Relaxed structures: Cd0.25Mg0.75S0.8125Se0.1875/In0.1875Al0.8125P on GaAs0.8125P0.1875(110)

Each layer is strained to the substrate's lattice, and an alloy is one quasirandom cell.

Bulk Cd0.25Mg0.75S0.8125Se0.1875, strained in its (110) plane (4 Cd, 12 Mg, 13 S and 3 Se atoms), relaxed in r2SCAN+rVV10:
32
Lattice="7.9352 0 0 0 11.222 0 0 0 8.332" pbc="T T T"
Cd 0 0.045 1.036
Se 2.026 4.189 0.997
Cd 7.87 5.747 1.04
S 5.919 4.129 1.08
Mg 4.055 5.682 1.105
S 1.96 9.672 1.05
S 5.98 9.663 1.063
Cd 3.973 11.193 1.086
Mg 1.984 8.398 3.134
S 4.039 1.348 3.198
S 7.859 1.355 3.19
Cd 1.979 2.796 3.197
Mg 5.952 2.84 3.169
S 3.985 7.003 3.154
S 7.92 7.038 3.21
Mg 5.953 8.443 3.176
Mg 3.971 5.592 5.15
Mg 3.969 11.142 5.149
Mg 7.925 0.012 5.207
S 5.961 4.194 5.207
S 1.95 4.267 5.246
Mg 7.901 5.657 5.209
S 1.958 9.791 5.165
S 5.973 9.796 5.198
Se 3.983 1.38 7.217
S 7.92 1.401 7.222
Mg 1.93 2.835 7.195
S 7.93 7.057 7.206
Mg 1.949 8.49 7.243
Mg 6.006 2.896 7.293
Se 3.987 6.997 7.267
Mg 6.003 8.503 7.255

Bulk In0.1875Al0.8125P, strained in its (110) plane (In0.1875Al0.8125P), relaxed in r2SCAN+rVV10:
{"group": "Pmm2", "cell": {"a": 7.773, "b": 7.935, "c": 11.222}, "sites": [["Al", "1b", 0, 0.5, 0.9987], ["Al", "1c", 0.5, 0, 0.5006], ["Al", "1c", 0.5, 0, 0], ["Al", "1d", 0.5, 0.5, 0.4997], ["Al", "1d", 0.5, 0.5, 0.9994], ["Al", "4i", 0.2557, 0.2518, 0.7516], ["Al", "4i", 0.2563, 0.2519, 0.2471], ["In", "1a", 0, 0, 0.4989], ["In", "1a", 0, 0, 0.9987], ["In", "1b", 0, 0.5, 0.4989], ["P", "2e", 0.262, 0, 0.6335], ["P", "2e", 0.2638, 0, 0.1312], ["P", "2f", 0.2517, 0.5, 0.1234], ["P", "2f", 0.2636, 0.5, 0.6314], ["P", "2g", 0, 0.2501, 0.3598], ["P", "2g", 0, 0.2624, 0.8682], ["P", "2h", 0.5, 0.2498, 0.8797], ["P", "2h", 0.5, 0.2513, 0.3779]]}

A superlattice of the two layers (26 Al, 8 Cd, 6 In, 24 Mg, 32 P, 26 S and 6 Se atoms), relaxed in r2SCAN:
128
Lattice="7.9352 0 0 0 11.222 0 0 0 32.2091" pbc="T T T"
Cd 3.97 0.027 0.91
Cd 0 0.017 0.952
S 5.907 4.029 1.026
Se 2.027 4.107 0.997
Mg 4.055 5.649 1.042
Cd 7.861 5.719 0.962
S 1.986 9.602 1.028
S 5.95 9.596 1.007
Mg 5.957 2.696 3.121
S 3.983 6.885 3.139
Mg 1.988 8.287 3.12
Mg 5.952 8.313 3.119
S 4.047 1.21 3.168
S 7.858 1.214 3.197
Cd 1.982 2.644 3.189
S 7.925 6.923 3.202
S 5.971 4.078 5.143
Mg 3.986 5.476 5.127
S 1.966 9.669 5.147
Mg 3.977 11.02 5.125
S 1.963 4.148 5.219
Mg 7.913 5.539 5.189
S 5.968 9.657 5.153
Mg 7.923 11.087 5.196
Se 3.983 1.257 7.192
S 7.912 1.286 7.181
Mg 1.928 2.707 7.17
Mg 5.997 2.783 7.228
Se 3.981 6.875 7.238
S 7.924 6.94 7.182
Mg 1.945 8.362 7.222
Mg 5.992 8.38 7.223
S 5.917 4.012 9.343
Se 2.022 4.058 9.302
Cd 7.873 5.628 9.349
S 1.96 9.556 9.347
Cd 7.932 11.149 9.323
Mg 4.047 5.547 9.393
S 5.975 9.545 9.353
Cd 3.97 11.084 9.411
Mg 5.957 2.724 11.419
S 3.979 6.88 11.425
Mg 1.985 8.287 11.429
Mg 5.954 8.307 11.45
S 4.045 1.235 11.537
S 7.856 1.24 11.475
Cd 1.976 2.68 11.516
S 7.928 6.914 11.526
Mg 3.981 5.465 13.41
S 1.965 9.684 13.435
S 5.969 4.077 13.453
Mg 7.916 5.542 13.537
S 5.972 9.667 13.468
Mg 3.977 11.024 13.492
Mg 7.927 11.095 13.473
S 1.965 4.14 13.577
S 7.933 1.282 15.475
Mg 6.002 2.767 15.525
Se 3.971 6.94 15.474
S 0 6.973 15.538
Se 3.97 1.215 15.636
Mg 1.932 2.755 15.576
Mg 1.942 8.455 15.557
Mg 5.996 8.451 15.584
P 5.969 4.11 17.632
In 0.001 0.025 17.735
P 1.967 4.116 17.658
In 7.934 5.645 17.742
P 2.078 9.83 17.666
P 5.857 9.835 17.678
In 3.97 5.595 17.756
Al 3.967 11.22 17.768
P 3.967 1.517 19.62
Al 5.938 2.906 19.645
P 0 1.604 19.705
Al 1.997 2.906 19.659
P 0 7.24 19.695
P 3.968 7.21 19.701
Al 1.997 8.564 19.652
Al 5.939 8.564 19.657
Al -0.001 0.118 21.545
Al 3.968 0.118 21.547
Al -0.001 5.737 21.548
P 1.995 4.363 21.56
P 5.94 4.361 21.555
Al 3.968 5.733 21.551
P 1.984 9.991 21.562
P 5.951 9.991 21.564
P -0.001 1.593 23.383
Al 1.999 2.893 23.446
P -0.001 7.232 23.394
P 3.968 7.206 23.394
P 3.968 1.508 23.474
Al 5.935 2.895 23.451
Al 1.999 8.556 23.461
Al 5.936 8.556 23.46
Al 3.967 0.103 25.422
In 7.934 0.104 25.439
P 1.982 4.158 25.437
In 7.934 5.722 25.433
P 5.851 9.861 25.45
P 5.952 4.155 25.451
In 3.967 5.72 25.451
P 2.083 9.861 25.454
P 3.966 1.498 27.368
Al 1.997 2.886 27.422
Al 5.936 2.884 27.443
Al 5.934 8.558 27.443
P 0 1.578 27.504
P -0.001 7.236 27.469
P 3.967 7.205 27.51
Al 1.999 8.561 27.452
Al 3.969 0.113 29.296
P 1.988 4.372 29.304
P 5.945 4.368 29.338
Al 7.932 5.739 29.311
Al 7.931 0.117 29.356
Al 3.968 5.743 29.366
P 1.985 9.984 29.379
P 5.948 9.987 29.359
P 3.973 1.573 31.147
Al 1.983 2.855 31.134
P 7.925 1.578 31.206
Al 5.947 2.891 31.21
P 7.927 7.196 31.164
Al 2.002 8.464 31.226
Al 5.931 8.474 31.199
P 3.974 7.146 31.256
